Relaxed structures: Fm-3m AgBr(110) on Imma Zn2SnO4(001) [spinel (100)]

3 cells of AgBr(110) on 2 of Zn2SnO4(001), with [001] along [100]; the film is strained by +4.3% and +2.4% in the plane and −4.1% along its normal. The learned potential PET-MAD placed the film on the substrate, for up to three pairs of terminations. DFT then relaxed up to 6 Å on each side of the interface, with the rest of the substrate held and the rest of the film rigid, and the same atoms of each slab alone.

The interface (33 Ag, 33 Br, 96 O, 24 Sn and 48 Zn atoms), relaxed in r2SCAN+rVV10:
234
Lattice="5.9844 0 0 0 12.4719 0 0 0 60.48" pbc="T T F"
O 1.336 4.676 7.2
O 4.644 4.676 7.196
O 1.336 10.912 7.2
O 4.644 10.912 7.196
O 1.316 1.557 7.262
O 4.663 1.557 7.261
O 1.316 7.793 7.262
O 4.663 7.793 7.261
Sn 5.982 3.121 7.409
Sn 5.983 6.23 7.408
Sn 5.982 9.357 7.409
Sn 5.983 12.466 7.408
Zn 2.992 4.674 8.377
Zn 2.992 10.91 8.377
O 5.979 0.104 9.415
Zn 1.52 1.557 9.408
Zn 4.455 1.558 9.403
O 5.981 3.012 9.415
O 5.979 6.34 9.415
Zn 1.52 7.793 9.408
Zn 4.455 7.794 9.403
O 5.981 9.248 9.415
O 2.989 0.082 9.53
O 2.988 3.032 9.531
O 2.989 6.318 9.53
O 2.988 9.268 9.531
Zn -0.001 4.676 10.441
Zn -0.001 10.912 10.441
Sn 2.992 -0.001 11.581
O 1.601 1.558 11.575
O 4.383 1.558 11.577
Sn 2.993 3.117 11.581
O 1.602 4.675 11.621
O 4.38 4.677 11.621
Sn 2.992 6.235 11.581
O 1.601 7.794 11.575
O 4.383 7.794 11.577
Sn 2.993 9.353 11.581
O 1.602 10.911 11.621
O 4.38 10.912 11.621
Zn 0 1.559 12.805
Zn 0 7.795 12.805
O 2.992 3.224 13.621
O 2.992 6.13 13.621
O 2.992 9.46 13.621
O 2.992 12.366 13.621
Zn 1.496 4.677 13.748
Zn 4.488 4.677 13.748
Zn 1.496 10.913 13.748
Zn 4.488 10.913 13.748
O 0 3.224 13.875
O 0 6.13 13.875
O 0 9.46 13.875
O 0 12.366 13.875
Zn 2.992 1.559 14.691
Zn 2.992 7.795 14.691
Sn 0 0 15.913
O 1.399 1.559 15.918
O 4.585 1.559 15.918
Sn 0 3.118 15.913
O 1.399 4.677 15.907
O 4.585 4.677 15.907
Sn 0 6.236 15.913
O 1.399 7.795 15.918
O 4.585 7.795 15.918
Sn 0 9.354 15.913
O 1.399 10.913 15.907
O 4.585 10.913 15.907
Zn 2.992 4.677 17.134
Zn 2.992 10.913 17.134
O 0 0.106 17.951
O 0 3.013 17.951
O 0 6.341 17.951
O 0 9.248 17.951
Zn 1.496 1.559 18.078
Zn 4.488 1.559 18.078
Zn 1.496 7.795 18.078
Zn 4.488 7.795 18.078
O 2.992 0.106 18.204
O 2.992 3.013 18.204
O 2.992 6.341 18.204
O 2.992 9.248 18.204
Zn 0 4.677 19.021
Zn 0 10.913 19.021
Sn 2.992 0 20.242
O 1.593 1.559 20.237
O 4.391 1.559 20.237
Sn 2.992 3.118 20.242
O 1.593 4.677 20.248
O 4.391 4.677 20.248
Sn 2.992 6.236 20.242
O 1.593 7.795 20.237
O 4.391 7.795 20.237
Sn 2.992 9.354 20.242
O 1.593 10.913 20.248
O 4.391 10.913 20.248
Zn 0 1.559 21.464
Zn 0 7.795 21.464
O 2.992 3.224 22.28
O 2.992 6.13 22.28
O 2.992 9.46 22.28
O 2.992 12.366 22.28
Zn 1.496 4.677 22.407
Zn 4.488 4.677 22.407
Zn 1.496 10.913 22.407
Zn 4.488 10.913 22.407
O 0 3.224 22.534
O 0 6.13 22.534
O 0 9.46 22.534
O 0 12.366 22.534
Zn 2.992 1.559 23.35
Zn 2.992 7.795 23.35
Sn 0 0 24.572
O 1.399 1.559 24.578
O 4.585 1.559 24.578
Sn 0 3.118 24.572
O 1.399 4.677 24.567
O 4.585 4.677 24.567
Sn 0 6.236 24.572
O 1.399 7.795 24.578
O 4.585 7.795 24.578
Sn 0 9.354 24.572
O 1.399 10.913 24.567
O 4.585 10.913 24.567
Zn 2.992 4.677 25.794
Zn 2.992 10.913 25.794
O 5.982 0.116 26.603
O 5.98 3.02 26.609
O 5.981 6.338 26.613
O 5.983 9.234 26.606
Zn 1.489 1.574 26.729
Zn 4.488 1.572 26.723
Zn 1.492 7.782 26.745
Zn 4.487 7.783 26.738
O 2.991 0.118 26.822
O 2.993 9.237 26.848
O 2.991 3.019 26.856
O 2.992 6.337 26.879
Zn 5.98 10.912 27.643
Zn 5.967 4.678 27.694
Sn 2.988 12.463 28.841
O 1.607 1.563 28.888
O 4.371 1.56 28.89
Sn 2.997 3.132 28.888
O 1.585 4.673 28.913
O 4.385 4.672 28.936
Sn 2.997 6.219 28.916
O 1.605 7.795 28.925
O 4.376 7.795 28.933
Sn 2.991 9.369 28.872
O 1.586 10.917 28.852
O 4.396 10.92 28.865
Zn 5.974 1.578 30.129
Zn 5.983 7.796 30.185
O 2.937 3.233 30.942
O 2.986 9.553 30.9
O 2.988 12.298 30.871
Zn 1.313 4.613 31.041
O 2.943 6.095 30.96
Zn 1.37 10.965 30.996
Zn 4.616 10.977 31.017
O 5.946 6.113 31.234
O 5.984 9.493 31.203
O 5.95 3.182 31.272
Zn 4.531 4.6 31.261
O 0.019 12.409 31.26
Zn 2.916 1.532 31.737
Zn 2.987 7.817 31.703
Ag 0.15 1.49 33.032
Ag 0.176 6.491 33.304
Ag 0.167 9.409 33.385
Br 3.501 4.726 33.756
Br 3.353 0.63 33.905
Br 3.236 8.726 33.921
Br 0.385 2.515 35.531
Br 0.229 10.858 35.557
Ag 3.294 2.765 35.672
Ag 3.545 6.677 35.727
Br 0.495 6.782 35.774
Ag 3.054 10.978 35.796
Ag 0.366 0.579 37.513
Ag 0.396 4.599 37.505
Br 3.377 0.584 37.631
Ag 0.383 8.934 37.616
Br 3.388 8.894 37.629
Br 3.401 4.72 37.674
Br 0.4 2.674 39.549
Ag 3.392 2.674 39.549
Br 0.4 6.832 39.549
Ag 3.392 6.832 39.549
Br 0.4 10.989 39.549
Ag 3.392 10.989 39.549
Ag 0.4 0.596 41.494
Br 3.392 0.596 41.494
Ag 0.4 4.753 41.494
Br 3.392 4.753 41.494
Ag 0.4 8.91 41.494
Br 3.392 8.91 41.494
Br 0.4 2.674 43.44
Ag 3.392 2.674 43.44
Br 0.4 6.832 43.44
Ag 3.392 6.832 43.44
Br 0.4 10.989 43.44
Ag 3.392 10.989 43.44
Ag 0.4 0.596 45.385
Br 3.392 0.596 45.385
Ag 0.4 4.753 45.385
Br 3.392 4.753 45.385
Ag 0.4 8.91 45.385
Br 3.392 8.91 45.385
Br 0.4 2.674 47.331
Ag 3.392 2.674 47.331
Br 0.4 6.832 47.331
Ag 3.392 6.832 47.331
Br 0.4 10.989 47.331
Ag 3.392 10.989 47.331
Ag 0.377 0.589 49.222
Ag 0.377 4.746 49.222
Ag 0.377 8.904 49.222
Br 3.388 0.596 49.309
Br 3.388 4.753 49.309
Br 3.388 8.911 49.309
Br 0.409 2.666 51.177
Br 0.409 6.823 51.177
Br 0.409 10.98 51.177
Ag 3.403 2.675 51.424
Ag 3.403 6.832 51.424
Ag 3.403 10.99 51.424
Ag 0.429 0.585 52.896
Ag 0.429 4.743 52.896
Ag 0.429 8.9 52.896
Br 3.407 0.598 53.261
Br 3.407 4.755 53.261
Br 3.407 8.912 53.261

The strained slab of Fm-3m AgBr(110) alone (33 Ag and 33 Br atoms), relaxed in r2SCAN+rVV10:
66
Lattice="5.9844 0 0 0 12.4719 0 0 0 33.6" pbc="T T F"
Br 2.995 0.552 6.887
Br 2.997 4.7 6.886
Br 2.997 8.864 6.879
Ag 5.215 0.575 8.135
Ag 5.217 4.737 8.134
Ag 5.213 8.892 8.134
Ag 3.276 2.643 8.741
Ag 3.272 6.798 8.722
Ag 3.27 10.957 8.725
Br 0.538 2.656 9.192
Br 0.539 6.815 9.193
Br 0.537 10.969 9.194
Br 3.357 0.623 11.02
Br 3.366 4.781 11.019
Br 3.355 8.938 11.017
Ag 0.253 0.596 11.141
Ag 0.275 4.753 11.141
Ag 0.247 8.91 11.142
Br 0.398 2.69 13.019
Ag 3.39 2.69 13.019
Br 0.398 6.847 13.019
Ag 3.39 6.847 13.019
Br 0.398 11.005 13.019
Ag 3.39 11.005 13.019
Ag 0.398 0.611 14.964
Br 3.39 0.611 14.964
Ag 0.398 4.769 14.964
Br 3.39 4.769 14.964
Ag 0.398 8.926 14.964
Br 3.39 8.926 14.964
Br 0.398 2.69 16.91
Ag 3.39 2.69 16.91
Br 0.398 6.847 16.91
Ag 3.39 6.847 16.91
Br 0.398 11.005 16.91
Ag 3.39 11.005 16.91
Ag 0.398 0.611 18.856
Br 3.39 0.611 18.856
Ag 0.398 4.769 18.856
Br 3.39 4.769 18.856
Ag 0.398 8.926 18.856
Br 3.39 8.926 18.856
Br 0.398 2.69 20.801
Ag 3.39 2.69 20.801
Br 0.398 6.847 20.801
Ag 3.39 6.847 20.801
Br 0.398 11.005 20.801
Ag 3.39 11.005 20.801
Ag 0.375 0.605 22.692
Ag 0.375 4.762 22.692
Ag 0.375 8.919 22.692
Br 3.386 0.612 22.779
Br 3.386 4.769 22.779
Br 3.386 8.926 22.779
Br 0.406 2.681 24.648
Br 0.406 6.839 24.648
Br 0.406 10.996 24.648
Ag 3.4 2.691 24.894
Ag 3.4 6.848 24.894
Ag 3.4 11.005 24.894
Ag 0.426 0.601 26.367
Ag 0.426 4.758 26.367
Ag 0.426 8.916 26.367
Br 3.404 0.613 26.731
Br 3.404 4.771 26.731
Br 3.404 8.928 26.731

The interface (33 Ag, 33 Br, 96 O, 24 Sn and 48 Zn atoms), relaxed in r2SCAN+rVV10:
234
Lattice="5.9844 0 0 0 12.4719 0 0 0 60.48" pbc="T T F"
Zn 2.978 4.676 7.187
Zn 2.978 10.912 7.187
O 5.98 0.123 7.436
O 5.983 2.992 7.437
O 5.98 6.359 7.436
O 5.983 9.228 7.437
O 2.989 0.202 7.625
Zn 1.309 1.557 7.578
Zn 4.669 1.558 7.572
O 2.989 2.913 7.624
O 2.989 6.438 7.625
Zn 1.309 7.793 7.578
Zn 4.669 7.794 7.572
O 2.989 9.149 7.624
Zn 5.981 4.676 8.302
Zn 5.981 10.912 8.302
Sn 2.992 0.018 9.735
O 1.607 1.558 9.737
O 4.376 1.558 9.738
Sn 2.992 3.098 9.734
O 1.63 4.675 9.661
O 4.353 4.677 9.664
Sn 2.992 6.254 9.735
O 1.607 7.794 9.737
O 4.376 7.794 9.738
Sn 2.992 9.334 9.734
O 1.63 10.911 9.661
O 4.353 10.913 9.664
Zn 0.001 1.558 10.936
Zn 0.001 7.794 10.936
O 2.992 3.232 11.768
O 2.992 6.123 11.768
O 2.992 9.468 11.768
O 2.992 12.359 11.768
Zn 1.496 4.677 11.862
Zn 4.488 4.677 11.862
Zn 1.496 10.913 11.862
Zn 4.488 10.913 11.862
O 0 3.224 11.989
O 0 6.13 11.989
O 0 9.46 11.989
O 0 12.366 11.989
Zn 2.992 1.559 12.805
Zn 2.992 7.795 12.805
Sn 0 0 14.027
O 1.399 1.559 14.033
O 4.585 1.559 14.033
Sn 0 3.118 14.027
O 1.399 4.677 14.021
O 4.585 4.677 14.021
Sn 0 6.236 14.027
O 1.399 7.795 14.033
O 4.585 7.795 14.033
Sn 0 9.354 14.027
O 1.399 10.913 14.021
O 4.585 10.913 14.021
Zn 2.992 4.677 15.249
Zn 2.992 10.913 15.249
O 0 0.106 16.065
O 0 3.013 16.065
O 0 6.341 16.065
O 0 9.248 16.065
Zn 1.496 1.559 16.192
Zn 4.488 1.559 16.192
Zn 1.496 7.795 16.192
Zn 4.488 7.795 16.192
O 2.992 0.106 16.319
O 2.992 3.013 16.319
O 2.992 6.341 16.319
O 2.992 9.248 16.319
Zn 0 4.677 17.135
Zn 0 10.913 17.135
Sn 2.992 0 18.357
O 1.593 1.559 18.351
O 4.391 1.559 18.351
Sn 2.992 3.118 18.357
O 1.593 4.677 18.363
O 4.391 4.677 18.363
Sn 2.992 6.236 18.357
O 1.593 7.795 18.351
O 4.391 7.795 18.351
Sn 2.992 9.354 18.357
O 1.593 10.913 18.363
O 4.391 10.913 18.363
Zn 0 1.559 19.579
Zn 0 7.795 19.579
O 2.992 3.224 20.395
O 2.992 6.13 20.395
O 2.992 9.46 20.395
O 2.992 12.366 20.395
Zn 1.496 4.677 20.522
Zn 4.488 4.677 20.522
Zn 1.496 10.913 20.522
Zn 4.488 10.913 20.522
O 0 3.224 20.649
O 0 6.13 20.649
O 0 9.46 20.649
O 0 12.366 20.649
Zn 2.992 1.559 21.465
Zn 2.992 7.795 21.465
Sn 0 0 22.687
O 1.399 1.559 22.692
O 4.585 1.559 22.692
Sn 0 3.118 22.687
O 1.399 4.677 22.681
O 4.585 4.677 22.681
Sn 0 6.236 22.687
O 1.399 7.795 22.692
O 4.585 7.795 22.692
Sn 0 9.354 22.687
O 1.399 10.913 22.681
O 4.585 10.913 22.681
Zn 2.992 4.677 23.909
Zn 2.992 10.913 23.909
O 0 0.106 24.725
O 0 3.013 24.725
O 0 6.341 24.725
O 0 9.248 24.725
Zn 1.496 1.559 24.852
Zn 4.488 1.559 24.852
Zn 1.496 7.795 24.852
Zn 4.488 7.795 24.852
O 2.992 0.106 24.978
O 2.992 3.013 24.978
O 2.992 6.341 24.978
O 2.992 9.248 24.978
Zn 0 4.677 25.795
Zn 0 10.913 25.795
Sn 2.997 0.015 27.01
O 1.595 1.566 27.007
O 4.398 1.566 27.005
Sn 2.997 3.116 27.026
O 1.595 4.67 27.032
O 4.395 4.671 27.03
Sn 2.995 6.219 27.008
O 1.612 7.786 26.99
O 4.378 7.785 26.986
Sn 2.997 9.361 27.001
O 1.604 10.924 27.008
O 4.386 10.924 27.007
Zn 0.001 7.747 28.152
Zn 0.004 1.573 28.25
O 2.999 6.117 29.046
O 2.998 9.479 29.027
O 3 12.388 29.047
O 3.002 3.214 29.071
O 5.976 9.447 29.142
Zn 1.503 10.955 29.139
Zn 1.502 4.657 29.211
Zn 4.489 4.655 29.223
Zn 4.481 10.958 29.157
O 0.002 3.223 29.335
O 5.98 6.141 29.289
O 5.983 12.369 29.293
Zn 3.004 7.804 30.023
Zn 3.021 1.554 30.198
Sn 0.009 9.319 31.125
Sn 0.013 6.258 31.316
O 1.412 7.823 31.29
O 4.59 7.819 31.314
O 1.365 10.841 31.254
O 4.658 10.855 31.313
Sn 0.027 12.468 31.343
O 1.391 1.528 31.355
O 4.641 1.528 31.391
Sn 0.024 3.078 31.382
O 1.362 4.712 31.353
O 4.661 4.699 31.399
Ag 2.984 10.639 32.919
Ag 2.993 4.772 32.991
Ag 3.016 7.668 33.277
Br 0.197 3.236 34.017
Br 0.081 7.118 33.959
Br 0.206 11.812 33.974
Br 3.175 9.488 35.339
Br 3.002 5.457 35.527
Ag 0.148 9.532 35.612
Br 3.082 1.161 35.693
Ag 5.818 1.245 35.942
Ag 5.713 5.238 35.982
Ag 3.444 3.257 37.406
Ag 3.263 11.613 37.515
Br 0.264 7.516 37.582
Ag 3.234 7.47 37.575
Br 0.285 11.508 37.634
Br 0.455 3.305 37.721
Ag 0.349 1.21 39.534
Br 3.341 1.21 39.534
Ag 0.349 5.367 39.534
Br 3.341 5.367 39.534
Ag 0.349 9.524 39.534
Br 3.341 9.524 39.534
Br 0.349 3.288 41.479
Ag 3.341 3.288 41.479
Br 0.349 7.446 41.479
Ag 3.341 7.446 41.479
Br 0.349 11.603 41.479
Ag 3.341 11.603 41.479
Ag 0.349 1.21 43.425
Br 3.341 1.21 43.425
Ag 0.349 5.367 43.425
Br 3.341 5.367 43.425
Ag 0.349 9.524 43.425
Br 3.341 9.524 43.425
Br 0.349 3.288 45.37
Ag 3.341 3.288 45.37
Br 0.349 7.446 45.37
Ag 3.341 7.446 45.37
Br 0.349 11.603 45.37
Ag 3.341 11.603 45.37
Ag 0.349 1.21 47.316
Br 3.341 1.21 47.316
Ag 0.349 5.367 47.316
Br 3.341 5.367 47.316
Ag 0.349 9.524 47.316
Br 3.341 9.524 47.316
Ag 3.318 3.282 49.207
Ag 3.318 7.439 49.207
Ag 3.318 11.597 49.207
Br 0.345 3.289 49.294
Br 0.345 7.446 49.294
Br 0.345 11.603 49.294
Br 3.349 1.201 51.162
Br 3.349 5.359 51.162
Br 3.349 9.516 51.162
Ag 0.359 1.21 51.409
Ag 0.359 5.368 51.409
Ag 0.359 9.525 51.409
Ag 3.369 3.278 52.881
Ag 3.369 7.435 52.881
Ag 3.369 11.593 52.881
Br 0.363 3.291 53.246
Br 0.363 7.448 53.246
Br 0.363 11.605 53.246
